Relaxed structures from a DFT study of these cases:
- a 2-atom Pd cluster on bare AlN(10-10)
- a single Pd adatom on bare AlN(10-10)
- a 3-atom Pd cluster on bare AlN(10-10)
- a 4-atom Pd cluster on bare AlN(10-10)
- a 5-atom Pd cluster on bare AlN(10-10)
- a 6-atom Pd cluster on bare AlN(10-10)

They can include metastable forms and reference structures, such as a clean host or a free molecule. Learned potentials proposed many of the starting structures, and made any amorphous part.

A slab (Al48N48Pd3, net moment 2 μB), relaxed in r2SCAN+rVV10 with the first 48 atoms held:
99
Lattice="10.556 0 0 -4.6852 8.7729 0 0 0 27.4" pbc="T T F"
N 8.3 0.931 2
N 0.482 2.393 2
N 3.22 3.856 2
N 5.958 5.318 2
N -1.861 6.78 2
N 0.877 8.242 2
Al 1.306 0.851 2.201
Al 4.044 2.313 2.201
Al 6.782 3.775 2.201
Al -1.037 5.237 2.201
Al 1.701 6.699 2.201
Al 4.439 8.161 2.201
Al 6.656 0.716 2.763
N 3.024 0.928 2.84
Al -1.162 2.178 2.763
N 5.762 2.39 2.84
Al 1.576 3.64 2.763
N -2.057 3.853 2.84
Al 4.313 5.102 2.763
N 0.681 5.315 2.84
Al -3.505 6.564 2.763
N 3.419 6.777 2.84
Al -0.767 8.026 2.763
N -4.399 8.239 2.84
N 6.92 0.221 4.64
N -0.898 1.683 4.64
N 1.84 3.146 4.64
N 4.577 4.608 4.64
N -3.241 6.07 4.64
N -0.503 7.532 4.64
Al -0.01 0.019 4.68
Al 2.728 1.482 4.68
Al 5.466 2.944 4.68
Al -2.352 4.406 4.68
Al 0.386 5.868 4.68
Al 3.124 7.33 4.68
Al 5.277 0.003 5.512
N 1.644 0.218 5.535
Al 8.015 1.465 5.512
N 4.381 1.681 5.535
Al 0.197 2.927 5.512
N 7.119 3.143 5.535
Al 2.935 4.389 5.512
N -0.699 4.605 5.535
Al 5.672 5.852 5.512
N 2.039 6.067 5.535
Al -2.146 7.314 5.512
N 4.776 7.529 5.535
N 8.299 0.953 7.325
Al 4.103 2.199 7.344
N 0.479 2.417 7.336
Al 6.843 3.663 7.344
N 3.205 3.871 7.304
N 5.952 5.339 7.304
Al 1.758 6.582 7.338
N -1.879 6.796 7.336
Al 4.505 8.05 7.338
N 0.86 8.255 7.325
Al 1.369 0.733 7.352
Al -0.975 5.119 7.352
Al 6.641 0.744 8.165
N 3.012 0.953 8.232
Al -1.174 2.217 8.187
N 5.758 2.397 8.199
Al 1.584 3.674 8.213
N -2.071 3.876 8.232
Al 4.293 5.14 8.151
N 0.677 5.339 8.229
Al 7.018 6.577 8.213
N 3.401 6.811 8.204
Al -0.792 8.057 8.187
N 6.139 8.257 8.23
N 4.594 4.575 9.878
N 6.935 0.194 10.017
N -0.882 1.663 10.039
Al 5.476 2.926 10.046
N 7.304 6.035 10.049
Al 3.143 7.291 10.034
N -0.494 7.506 10.04
Al 2.738 1.453 10.113
N 1.875 3.135 10.05
Al -2.334 4.383 10.113
Al 0.391 5.82 10.083
Al -4.658 8.762 10.083
Al 5.214 0.129 10.657
Al 7.946 1.588 10.658
Al 0.16 3.043 10.68
Al -2.221 7.408 10.68
N 2.067 6.024 10.822
N 4.795 7.482 10.818
N 1.652 0.191 10.882
N 4.398 1.68 10.861
N 7.111 3.129 10.863
Al 3.014 4.407 10.855
N -0.682 4.583 10.883
Al 5.613 5.796 10.855
Pd 4.75 4.31 12.695
Pd 2.49 5.809 12.871
Pd 4.764 7.026 12.871

A slab (Al48N48Pd3), relaxed in r2SCAN+rVV10 with the first 48 atoms held:
99
Lattice="10.556 0 0 -4.6852 8.7729 0 0 0 27.4" pbc="T T F"
N 8.3 0.931 2
N 0.482 2.393 2
N 3.22 3.856 2
N 5.958 5.318 2
N -1.861 6.78 2
N 0.877 8.242 2
Al 1.306 0.851 2.201
Al 4.044 2.313 2.201
Al 6.782 3.775 2.201
Al -1.037 5.237 2.201
Al 1.701 6.699 2.201
Al 4.439 8.161 2.201
Al 6.656 0.716 2.763
N 3.024 0.928 2.84
Al -1.162 2.178 2.763
N 5.762 2.39 2.84
Al 1.576 3.64 2.763
N -2.057 3.853 2.84
Al 4.313 5.102 2.763
N 0.681 5.315 2.84
Al -3.505 6.564 2.763
N 3.419 6.777 2.84
Al -0.767 8.026 2.763
N -4.399 8.239 2.84
N 6.92 0.221 4.64
N -0.898 1.683 4.64
N 1.84 3.146 4.64
N 4.577 4.608 4.64
N -3.241 6.07 4.64
N -0.503 7.532 4.64
Al -0.01 0.019 4.68
Al 2.728 1.482 4.68
Al 5.466 2.944 4.68
Al -2.352 4.406 4.68
Al 0.386 5.868 4.68
Al 3.124 7.33 4.68
Al 5.277 0.003 5.512
N 1.644 0.218 5.535
Al 8.015 1.465 5.512
N 4.381 1.681 5.535
Al 0.197 2.927 5.512
N 7.119 3.143 5.535
Al 2.935 4.389 5.512
N -0.699 4.605 5.535
Al 5.672 5.852 5.512
N 2.039 6.067 5.535
Al -2.146 7.314 5.512
N 4.776 7.529 5.535
Al 1.371 0.74 7.344
N 8.293 0.951 7.325
Al 4.108 2.197 7.349
N 0.473 2.418 7.333
Al 6.841 3.664 7.344
N 3.204 3.869 7.304
N 5.948 5.339 7.298
Al 1.758 6.582 7.35
N -1.871 6.796 7.319
Al 4.5 8.051 7.337
N 0.863 8.257 7.332
Al -0.975 5.118 7.358
Al 6.645 0.739 8.179
N 3.011 0.948 8.224
Al -1.179 2.212 8.184
N 5.768 2.399 8.219
Al 1.573 3.677 8.203
N 8.479 3.866 8.241
Al 4.29 5.143 8.15
N 0.673 5.342 8.243
Al 7.023 6.591 8.178
N 3.405 6.82 8.225
Al -0.792 8.05 8.193
N 6.136 8.269 8.217
N 4.579 4.569 9.877
N 6.942 0.2 10.044
N 9.653 1.663 10.043
N 1.855 3.118 10.032
N 7.323 6.05 9.961
N -0.499 7.497 10.047
Al 2.741 1.445 10.101
Al 5.451 2.926 10.065
Al -2.337 4.406 10.108
Al 0.406 5.82 10.125
Al 3.143 7.278 10.086
Al -4.65 8.772 10.063
Al 5.208 0.116 10.666
Al 7.94 1.595 10.692
Al 0.147 3.044 10.679
Al -2.234 7.395 10.687
Al 2.969 4.418 10.777
Al 5.644 5.802 10.802
N 4.825 7.485 10.84
N 1.651 0.192 10.872
N 4.393 1.664 10.851
N 7.096 3.155 10.946
N -0.695 4.579 10.884
N 2.07 6.028 10.875
Pd 6.1 4.37 12.552
Pd 3.345 5.699 12.696
Pd 5.495 7.308 12.781

A slab (Al48N48Pd3, net moment 2 μB), relaxed in r2SCAN+rVV10 with the first 48 atoms held:
99
Lattice="10.556 0 0 -4.6852 8.7729 0 0 0 27.4" pbc="T T F"
N 8.3 0.931 2
N 0.482 2.393 2
N 3.22 3.856 2
N 5.958 5.318 2
N -1.861 6.78 2
N 0.877 8.242 2
Al 1.306 0.851 2.201
Al 4.044 2.313 2.201
Al 6.782 3.775 2.201
Al -1.037 5.237 2.201
Al 1.701 6.699 2.201
Al 4.439 8.161 2.201
Al 6.656 0.716 2.763
N 3.024 0.928 2.84
Al -1.162 2.178 2.763
N 5.762 2.39 2.84
Al 1.576 3.64 2.763
N -2.057 3.853 2.84
Al 4.313 5.102 2.763
N 0.681 5.315 2.84
Al -3.505 6.564 2.763
N 3.419 6.777 2.84
Al -0.767 8.026 2.763
N -4.399 8.239 2.84
N 6.92 0.221 4.64
N -0.898 1.683 4.64
N 1.84 3.146 4.64
N 4.577 4.608 4.64
N -3.241 6.07 4.64
N -0.503 7.532 4.64
Al -0.01 0.019 4.68
Al 2.728 1.482 4.68
Al 5.466 2.944 4.68
Al -2.352 4.406 4.68
Al 0.386 5.868 4.68
Al 3.124 7.33 4.68
Al 5.277 0.003 5.512
N 1.644 0.218 5.535
Al 8.015 1.465 5.512
N 4.381 1.681 5.535
Al 0.197 2.927 5.512
N 7.119 3.143 5.535
Al 2.935 4.389 5.512
N -0.699 4.605 5.535
Al 5.672 5.852 5.512
N 2.039 6.067 5.535
Al -2.146 7.314 5.512
N 4.776 7.529 5.535
N 8.299 0.953 7.323
Al 4.103 2.204 7.34
N 0.483 2.42 7.332
Al 6.838 3.665 7.34
N 3.208 3.873 7.303
N 5.95 5.337 7.303
Al 1.757 6.58 7.344
N -1.883 6.794 7.332
Al 4.506 8.048 7.344
N 0.86 8.256 7.323
Al 1.37 0.736 7.353
Al -0.977 5.12 7.353
Al 6.648 0.731 8.165
N 3.024 0.954 8.235
Al -1.167 2.209 8.182
N 5.761 2.391 8.216
Al 1.58 3.688 8.206
N 8.478 3.867 8.235
Al 4.286 5.152 8.16
N 0.665 5.343 8.231
Al 7.009 6.588 8.206
N 3.396 6.819 8.199
Al -0.79 8.048 8.182
N -4.414 8.268 8.231
N 4.589 4.585 9.884
N 6.933 0.196 10.014
N -0.878 1.661 10.032
Al 5.463 2.949 10.026
N 1.867 3.142 10.031
N 7.303 6.045 10.031
N -0.496 7.503 10.032
Al 2.713 1.458 10.086
Al -2.323 4.405 10.086
Al 0.424 5.82 10.115
Al 3.157 7.267 10.073
Al 5.88 8.734 10.115
Al 5.237 0.074 10.67
Al 7.978 1.538 10.67
Al 0.157 3.047 10.669
Al -2.224 7.413 10.669
N 1.66 0.2 10.877
N 4.405 1.65 10.889
N 7.132 3.106 10.889
Al 2.976 4.465 10.865
N -0.693 4.581 10.877
Al 5.586 5.859 10.864
N 2.065 6.05 10.87
N 4.776 7.498 10.87
Pd 4.014 2.93 12.553
Pd 6.285 4.143 12.553
Pd 4.023 5.645 12.786

A slab (Al48N48Pd3, net moment 2 μB), relaxed in r2SCAN+rVV10 with the first 48 atoms held:
99
Lattice="10.556 0 0 -4.6852 8.7729 0 0 0 27.4" pbc="T T F"
N 8.3 0.931 2
N 0.482 2.393 2
N 3.22 3.856 2
N 5.958 5.318 2
N -1.861 6.78 2
N 0.877 8.242 2
Al 1.306 0.851 2.201
Al 4.044 2.313 2.201
Al 6.782 3.775 2.201
Al -1.037 5.237 2.201
Al 1.701 6.699 2.201
Al 4.439 8.161 2.201
Al 6.656 0.716 2.763
N 3.024 0.928 2.84
Al -1.162 2.178 2.763
N 5.762 2.39 2.84
Al 1.576 3.64 2.763
N -2.057 3.853 2.84
Al 4.313 5.102 2.763
N 0.681 5.315 2.84
Al -3.505 6.564 2.763
N 3.419 6.777 2.84
Al -0.767 8.026 2.763
N -4.399 8.239 2.84
N 6.92 0.221 4.64
N -0.898 1.683 4.64
N 1.84 3.146 4.64
N 4.577 4.608 4.64
N -3.241 6.07 4.64
N -0.503 7.532 4.64
Al -0.01 0.019 4.68
Al 2.728 1.482 4.68
Al 5.466 2.944 4.68
Al -2.352 4.406 4.68
Al 0.386 5.868 4.68
Al 3.124 7.33 4.68
Al 5.277 0.003 5.512
N 1.644 0.218 5.535
Al 8.015 1.465 5.512
N 4.381 1.681 5.535
Al 0.197 2.927 5.512
N 7.119 3.143 5.535
Al 2.935 4.389 5.512
N -0.699 4.605 5.535
Al 5.672 5.852 5.512
N 2.039 6.067 5.535
Al -2.146 7.314 5.512
N 4.776 7.529 5.535
Al 1.374 0.738 7.343
N 8.283 0.945 7.323
N 0.48 2.415 7.323
Al 6.841 3.667 7.34
N 3.22 3.882 7.332
Al -0.98 5.127 7.34
N 5.945 5.335 7.303
N -1.868 6.799 7.303
Al 4.494 8.043 7.344
N 0.855 8.257 7.332
Al 4.108 2.198 7.353
Al 1.761 6.582 7.353
Al 6.634 0.737 8.182
N 3.009 0.957 8.232
Al -1.17 2.193 8.164
N 5.763 2.415 8.235
Al 1.57 3.67 8.182
N -2.057 3.852 8.216
Al 4.317 5.15 8.204
N 0.66 5.328 8.235
Al -3.532 6.615 8.157
N 3.403 6.805 8.232
Al -0.809 8.05 8.204
N -4.422 8.281 8.199
N -3.228 6.046 9.881
N 6.929 0.193 10.033
N -0.885 1.66 10.015
N 1.858 3.122 10.033
Al -2.355 4.411 10.024
N 4.603 4.602 10.028
N -0.512 7.508 10.029
Al 2.746 1.422 10.116
Al 5.45 2.919 10.085
Al 0.415 5.867 10.085
Al 3.163 7.282 10.117
Al -4.662 8.73 10.071
Al 5.2 0.103 10.667
Al 7.973 1.54 10.669
Al 0.158 3.003 10.67
Al 2.895 4.509 10.667
N 1.643 0.184 10.872
N 4.397 1.662 10.877
N 7.141 3.115 10.891
N -0.688 4.571 10.892
Al 5.714 5.923 10.857
N 2.046 6.043 10.877
Al -2.229 7.32 10.858
N 4.806 7.51 10.872
Pd 6.743 4.405 12.55
Pd -1.541 5.619 12.55
Pd 6.746 7.131 12.765

A slab (Al48N48Pd3, net moment 2 μB), relaxed in r2SCAN+rVV10 with the first 48 atoms held:
99
Lattice="10.556 0 0 -4.6852 8.7729 0 0 0 27.4" pbc="T T F"
N 8.3 0.931 2
N 0.482 2.393 2
N 3.22 3.856 2
N 5.958 5.318 2
N -1.861 6.78 2
N 0.877 8.242 2
Al 1.306 0.851 2.201
Al 4.044 2.313 2.201
Al 6.782 3.775 2.201
Al -1.037 5.237 2.201
Al 1.701 6.699 2.201
Al 4.439 8.161 2.201
Al 6.656 0.716 2.763
N 3.024 0.928 2.84
Al -1.162 2.178 2.763
N 5.762 2.39 2.84
Al 1.576 3.64 2.763
N -2.057 3.853 2.84
Al 4.313 5.102 2.763
N 0.681 5.315 2.84
Al -3.505 6.564 2.763
N 3.419 6.777 2.84
Al -0.767 8.026 2.763
N -4.399 8.239 2.84
N 6.92 0.221 4.64
N -0.898 1.683 4.64
N 1.84 3.146 4.64
N 4.577 4.608 4.64
N -3.241 6.07 4.64
N -0.503 7.532 4.64
Al -0.01 0.019 4.68
Al 2.728 1.482 4.68
Al 5.466 2.944 4.68
Al -2.352 4.406 4.68
Al 0.386 5.868 4.68
Al 3.124 7.33 4.68
Al 5.277 0.003 5.512
N 1.644 0.218 5.535
Al 8.015 1.465 5.512
N 4.381 1.681 5.535
Al 0.197 2.927 5.512
N 7.119 3.143 5.535
Al 2.935 4.389 5.512
N -0.699 4.605 5.535
Al 5.672 5.852 5.512
N 2.039 6.067 5.535
Al -2.146 7.314 5.512
N 4.776 7.529 5.535
Al 1.368 0.734 7.346
N 8.274 0.942 7.328
Al 4.113 2.201 7.349
N 0.472 2.412 7.326
Al 6.84 3.664 7.342
N 3.226 3.883 7.328
Al -0.979 5.129 7.335
N 5.951 5.34 7.317
Al 1.76 6.589 7.342
N -1.871 6.799 7.303
Al 4.493 8.042 7.349
N 0.862 8.26 7.317
Al 6.619 0.734 8.206
N 3.007 0.973 8.21
Al 9.378 2.185 8.172
N 5.761 2.421 8.243
Al 1.579 3.657 8.172
N -2.059 3.857 8.218
Al 4.318 5.143 8.206
N 0.679 5.319 8.218
Al -3.525 6.622 8.182
N 3.394 6.794 8.243
Al -0.804 8.076 8.182
N 6.129 8.278 8.21
N -3.223 6.069 9.942
N -0.512 7.516 9.942
N 6.929 0.199 10.041
N 9.663 1.642 10.028
N 1.872 3.118 10.028
Al -2.353 4.418 10.021
N 4.591 4.588 10.041
Al 0.376 5.875 10.02
Al 2.774 1.398 10.106
Al 5.441 2.885 10.102
Al 3.186 7.319 10.102
Al -4.651 8.708 10.106
Al 7.962 1.547 10.685
Al 0.171 2.977 10.655
Al 2.897 4.479 10.685
N -0.671 4.552 10.834
Al 5.218 0.006 10.854
N 1.664 0.181 10.858
N 4.414 1.618 10.882
N 7.137 3.141 10.905
Al 5.703 5.904 10.854
N 2.03 6.052 10.905
Al -2.171 7.361 10.85
N 4.81 7.468 10.882
Pd 6.934 4.47 12.535
Pd -1.297 5.724 12.511
Pd 1.04 6.959 12.534

A slab (Al48N48Pd3, net moment 2 μB), relaxed in PBEsol with the first 48 atoms held:
99
Lattice="10.556 0 0 -4.6852 8.7729 0 0 0 27.4" pbc="T T F"
N 8.3 0.931 2
N 0.482 2.393 2
N 3.22 3.856 2
N 5.958 5.318 2
N -1.861 6.78 2
N 0.877 8.242 2
Al 1.306 0.851 2.201
Al 4.044 2.313 2.201
Al 6.782 3.775 2.201
Al -1.037 5.237 2.201
Al 1.701 6.699 2.201
Al 4.439 8.161 2.201
Al 6.656 0.716 2.763
N 3.024 0.928 2.84
Al -1.162 2.178 2.763
N 5.762 2.39 2.84
Al 1.576 3.64 2.763
N -2.057 3.853 2.84
Al 4.313 5.102 2.763
N 0.681 5.315 2.84
Al -3.505 6.564 2.763
N 3.419 6.777 2.84
Al -0.767 8.026 2.763
N -4.399 8.239 2.84
N 6.92 0.221 4.64
N -0.898 1.683 4.64
N 1.84 3.146 4.64
N 4.577 4.608 4.64
N -3.241 6.07 4.64
N -0.503 7.532 4.64
Al -0.01 0.019 4.68
Al 2.728 1.482 4.68
Al 5.466 2.944 4.68
Al -2.352 4.406 4.68
Al 0.386 5.868 4.68
Al 3.124 7.33 4.68
Al 5.277 0.003 5.512
N 1.644 0.218 5.535
Al 8.015 1.465 5.512
N 4.381 1.681 5.535
Al 0.197 2.927 5.512
N 7.119 3.143 5.535
Al 2.935 4.389 5.512
N -0.699 4.605 5.535
Al 5.672 5.852 5.512
N 2.039 6.067 5.535
Al -2.146 7.314 5.512
N 4.776 7.529 5.535
Al 1.363 0.737 7.348
N 8.287 0.949 7.305
N 0.475 2.413 7.305
Al 6.837 3.655 7.349
N 3.197 3.87 7.337
Al -0.968 5.125 7.349
N 5.939 5.332 7.327
N -1.862 6.803 7.327
Al 4.501 8.051 7.349
N 0.878 8.269 7.336
Al 4.104 2.193 7.361
Al 1.767 6.583 7.361
Al 6.661 0.762 8.216
Al -1.19 2.229 8.161
N 5.746 2.421 8.247
Al 1.534 3.662 8.216
N -2.081 3.898 8.213
Al 4.291 5.122 8.195
N 0.665 5.345 8.247
Al -3.512 6.577 8.178
Al -0.771 8.056 8.195
N -4.399 8.239 8.236
N 3.001 0.943 8.252
N 3.419 6.804 8.252
N -0.887 1.663 9.887
N 6.949 0.219 10.041
N 1.825 3.12 10.041
N 4.586 4.575 10.045
N -3.225 6.041 10.028
N -0.48 7.507 10.045
Al -0.013 0.025 10.053
Al 2.758 1.48 10.106
Al 5.507 2.892 10.133
Al -2.315 4.337 10.091
Al 0.406 5.805 10.133
Al 3.109 7.304 10.107
Al 5.238 0.125 10.683
Al 2.855 4.49 10.683
Al 5.633 5.92 10.69
Al -2.181 7.385 10.69
N 1.659 0.184 10.93
Al 8.059 1.538 10.876
N 4.386 1.662 10.912
Al 0.112 2.932 10.876
N 7.144 3.13 10.911
N -0.703 4.577 10.91
N 2.051 6.053 10.912
N 4.797 7.497 10.931
Pd 9.096 0.024 12.548
Pd 0.794 1.227 12.548
Pd -1.447 2.714 12.783

A slab (Al48N48Pd3, net moment 2 μB), relaxed in rev-vdW-DF2 with the first 48 atoms held:
99
Lattice="10.556 0 0 -4.6852 8.7729 0 0 0 27.4" pbc="T T F"
N 8.3 0.931 2
N 0.482 2.393 2
N 3.22 3.856 2
N 5.958 5.318 2
N -1.861 6.78 2
N 0.877 8.242 2
Al 1.306 0.851 2.201
Al 4.044 2.313 2.201
Al 6.782 3.775 2.201
Al -1.037 5.237 2.201
Al 1.701 6.699 2.201
Al 4.439 8.161 2.201
Al 6.656 0.716 2.763
N 3.024 0.928 2.84
Al -1.162 2.178 2.763
N 5.762 2.39 2.84
Al 1.576 3.64 2.763
N -2.057 3.853 2.84
Al 4.313 5.102 2.763
N 0.681 5.315 2.84
Al -3.505 6.564 2.763
N 3.419 6.777 2.84
Al -0.767 8.026 2.763
N -4.399 8.239 2.84
N 6.92 0.221 4.64
N -0.898 1.683 4.64
N 1.84 3.146 4.64
N 4.577 4.608 4.64
N -3.241 6.07 4.64
N -0.503 7.532 4.64
Al -0.01 0.019 4.68
Al 2.728 1.482 4.68
Al 5.466 2.944 4.68
Al -2.352 4.406 4.68
Al 0.386 5.868 4.68
Al 3.124 7.33 4.68
Al 5.277 0.003 5.512
N 1.644 0.218 5.535
Al 8.015 1.465 5.512
N 4.381 1.681 5.535
Al 0.197 2.927 5.512
N 7.119 3.143 5.535
Al 2.935 4.389 5.512
N -0.699 4.605 5.535
Al 5.672 5.852 5.512
N 2.039 6.067 5.535
Al -2.146 7.314 5.512
N 4.776 7.529 5.535
N 8.288 0.95 7.314
N 0.474 2.414 7.314
N 3.197 3.871 7.343
N 5.939 5.333 7.333
N -1.863 6.803 7.333
N 0.877 8.27 7.342
Al 1.364 0.738 7.353
Al 4.104 2.194 7.366
Al 6.838 3.654 7.355
Al -0.968 5.123 7.355
Al 1.766 6.583 7.366
Al 4.5 8.051 7.353
Al 6.66 0.761 8.23
Al -1.188 2.225 8.183
Al 1.536 3.661 8.23
N -2.079 3.895 8.225
Al 4.291 5.122 8.207
Al -3.512 6.578 8.189
Al -0.771 8.056 8.207
N -4.401 8.241 8.243
N 3.002 0.944 8.262
N 5.745 2.42 8.258
N 0.666 5.345 8.258
N 3.418 6.804 8.262
N -0.887 1.663 9.92
N -3.225 6.041 10.045
Al -0.011 0.021 10.064
N 6.95 0.218 10.063
Al 2.757 1.477 10.121
Al 5.503 2.892 10.149
N 1.825 3.119 10.063
Al -2.317 4.339 10.104
N 4.585 4.575 10.063
Al 0.408 5.808 10.149
Al 3.111 7.303 10.121
N -0.48 7.508 10.063
Al 5.242 0.118 10.723
Al 2.859 4.482 10.723
Al 5.637 5.911 10.727
Al -2.176 7.376 10.727
N 1.657 0.179 10.941
Al 8.058 1.536 10.914
N 4.386 1.658 10.93
Al 0.114 2.931 10.914
N 7.144 3.127 10.919
N -0.7 4.575 10.919
N 2.055 6.051 10.93
N 4.802 7.496 10.942
Pd 9.085 0.004 12.611
Pd 0.817 1.225 12.61
Pd -1.448 2.714 12.878

A slab (Al48N48Pd3, net moment 2 μB), relaxed in PBEsol with the first 48 atoms held:
99
Lattice="10.556 0 0 -4.6852 8.7729 0 0 0 27.4" pbc="T T F"
N 8.3 0.931 2
N 0.482 2.393 2
N 3.22 3.856 2
N 5.958 5.318 2
N -1.861 6.78 2
N 0.877 8.242 2
Al 1.306 0.851 2.201
Al 4.044 2.313 2.201
Al 6.782 3.775 2.201
Al -1.037 5.237 2.201
Al 1.701 6.699 2.201
Al 4.439 8.161 2.201
Al 6.656 0.716 2.763
N 3.024 0.928 2.84
Al -1.162 2.178 2.763
N 5.762 2.39 2.84
Al 1.576 3.64 2.763
N -2.057 3.853 2.84
Al 4.313 5.102 2.763
N 0.681 5.315 2.84
Al -3.505 6.564 2.763
N 3.419 6.777 2.84
Al -0.767 8.026 2.763
N -4.399 8.239 2.84
N 6.92 0.221 4.64
N -0.898 1.683 4.64
N 1.84 3.146 4.64
N 4.577 4.608 4.64
N -3.241 6.07 4.64
N -0.503 7.532 4.64
Al -0.01 0.019 4.68
Al 2.728 1.482 4.68
Al 5.466 2.944 4.68
Al -2.352 4.406 4.68
Al 0.386 5.868 4.68
Al 3.124 7.33 4.68
Al 5.277 0.003 5.512
N 1.644 0.218 5.535
Al 8.015 1.465 5.512
N 4.381 1.681 5.535
Al 0.197 2.927 5.512
N 7.119 3.143 5.535
Al 2.935 4.389 5.512
N -0.699 4.605 5.535
Al 5.672 5.852 5.512
N 2.039 6.067 5.535
Al -2.146 7.314 5.512
N 4.776 7.529 5.535
N 8.295 0.956 7.332
N 0.472 2.415 7.322
N 3.207 3.876 7.322
Al -0.976 5.119 7.347
N 5.94 5.336 7.332
Al 1.765 6.583 7.346
N -1.874 6.796 7.329
N 0.871 8.262 7.329
Al 1.365 0.737 7.35
Al 4.105 2.2 7.35
Al 6.843 3.659 7.351
Al 4.5 8.046 7.351
Al 6.642 0.756 8.19
N 3.012 0.95 8.22
Al -1.165 2.213 8.209
N 5.749 2.419 8.232
Al 1.562 3.666 8.203
N -2.067 3.881 8.237
Al 4.286 5.124 8.209
N 0.667 5.341 8.228
Al 7.025 6.598 8.19
N 3.401 6.801 8.237
Al -0.786 8.063 8.181
N 6.14 8.265 8.232
N 6.938 0.203 10.037
N -0.876 1.663 10.04
N 1.856 3.115 9.995
N 4.582 4.578 10.04
N 7.32 6.045 10.037
N -0.49 7.508 10.027
Al 2.745 1.45 10.092
Al 5.486 2.911 10.112
Al 8.194 4.361 10.091
Al 0.402 5.837 10.062
Al 3.167 7.313 10.092
Al 5.877 8.758 10.112
Al 5.212 0.131 10.664
Al 7.967 1.587 10.688
Al 5.598 5.959 10.688
Al -2.215 7.439 10.664
Al 0.207 2.963 10.818
Al 2.899 4.401 10.818
N 1.649 0.213 10.883
N 4.383 1.673 10.883
N 7.125 3.128 10.905
N -0.701 4.59 10.851
N 2.053 6.06 10.851
N 4.785 7.516 10.905
Pd -0.157 4.183 12.837
Pd 2.085 5.38 12.837
Pd 1.612 3.568 14.521

A slab (Al48N48Pd3, net moment 2 μB), relaxed in rev-vdW-DF2 with the first 48 atoms held:
99
Lattice="10.556 0 0 -4.6852 8.7729 0 0 0 27.4" pbc="T T F"
N 8.3 0.931 2
N 0.482 2.393 2
N 3.22 3.856 2
N 5.958 5.318 2
N -1.861 6.78 2
N 0.877 8.242 2
Al 1.306 0.851 2.201
Al 4.044 2.313 2.201
Al 6.782 3.775 2.201
Al -1.037 5.237 2.201
Al 1.701 6.699 2.201
Al 4.439 8.161 2.201
Al 6.656 0.716 2.763
N 3.024 0.928 2.84
Al -1.162 2.178 2.763
N 5.762 2.39 2.84
Al 1.576 3.64 2.763
N -2.057 3.853 2.84
Al 4.313 5.102 2.763
N 0.681 5.315 2.84
Al -3.505 6.564 2.763
N 3.419 6.777 2.84
Al -0.767 8.026 2.763
N -4.399 8.239 2.84
N 6.92 0.221 4.64
N -0.898 1.683 4.64
N 1.84 3.146 4.64
N 4.577 4.608 4.64
N -3.241 6.07 4.64
N -0.503 7.532 4.64
Al -0.01 0.019 4.68
Al 2.728 1.482 4.68
Al 5.466 2.944 4.68
Al -2.352 4.406 4.68
Al 0.386 5.868 4.68
Al 3.124 7.33 4.68
Al 5.277 0.003 5.512
N 1.644 0.218 5.535
Al 8.015 1.465 5.512
N 4.381 1.681 5.535
Al 0.197 2.927 5.512
N 7.119 3.143 5.535
Al 2.935 4.389 5.512
N -0.699 4.605 5.535
Al 5.672 5.852 5.512
N 2.039 6.067 5.535
Al -2.146 7.314 5.512
N 4.776 7.529 5.535
N 8.294 0.955 7.338
N 0.472 2.415 7.329
N 3.208 3.877 7.329
N 5.941 5.336 7.338
N -1.874 6.796 7.335
N 0.871 8.262 7.335
Al 1.365 0.736 7.357
Al 4.106 2.2 7.357
Al 6.843 3.659 7.357
Al -0.976 5.118 7.353
Al 1.766 6.582 7.353
Al 4.501 8.045 7.358
Al 6.642 0.754 8.204
N 3.012 0.951 8.233
Al -1.165 2.211 8.221
N 5.749 2.419 8.245
Al 1.563 3.664 8.216
N -2.067 3.88 8.249
Al 4.288 5.123 8.221
N 0.668 5.34 8.239
Al 7.026 6.597 8.204
N 3.402 6.801 8.249
Al -0.786 8.063 8.194
N 6.14 8.265 8.245
N 1.856 3.114 10.017
N -0.489 7.506 10.045
N 6.939 0.202 10.055
Al 2.746 1.449 10.111
N -0.876 1.662 10.058
Al 5.487 2.91 10.132
Al 8.197 4.36 10.11
N 4.583 4.577 10.058
Al 0.403 5.835 10.076
N 7.32 6.043 10.055
Al 3.165 7.31 10.11
Al 5.877 8.756 10.132
Al 5.217 0.121 10.704
Al 7.972 1.577 10.727
Al 5.603 5.95 10.727
Al -2.21 7.429 10.704
Al 0.208 2.959 10.847
Al 2.902 4.398 10.847
N 1.653 0.206 10.899
N 4.386 1.666 10.899
N 7.13 3.124 10.923
N -0.696 4.586 10.867
N 2.052 6.054 10.867
N 4.786 7.51 10.923
Pd -0.166 4.163 12.891
Pd 2.106 5.377 12.89
Pd 1.652 3.495 14.551
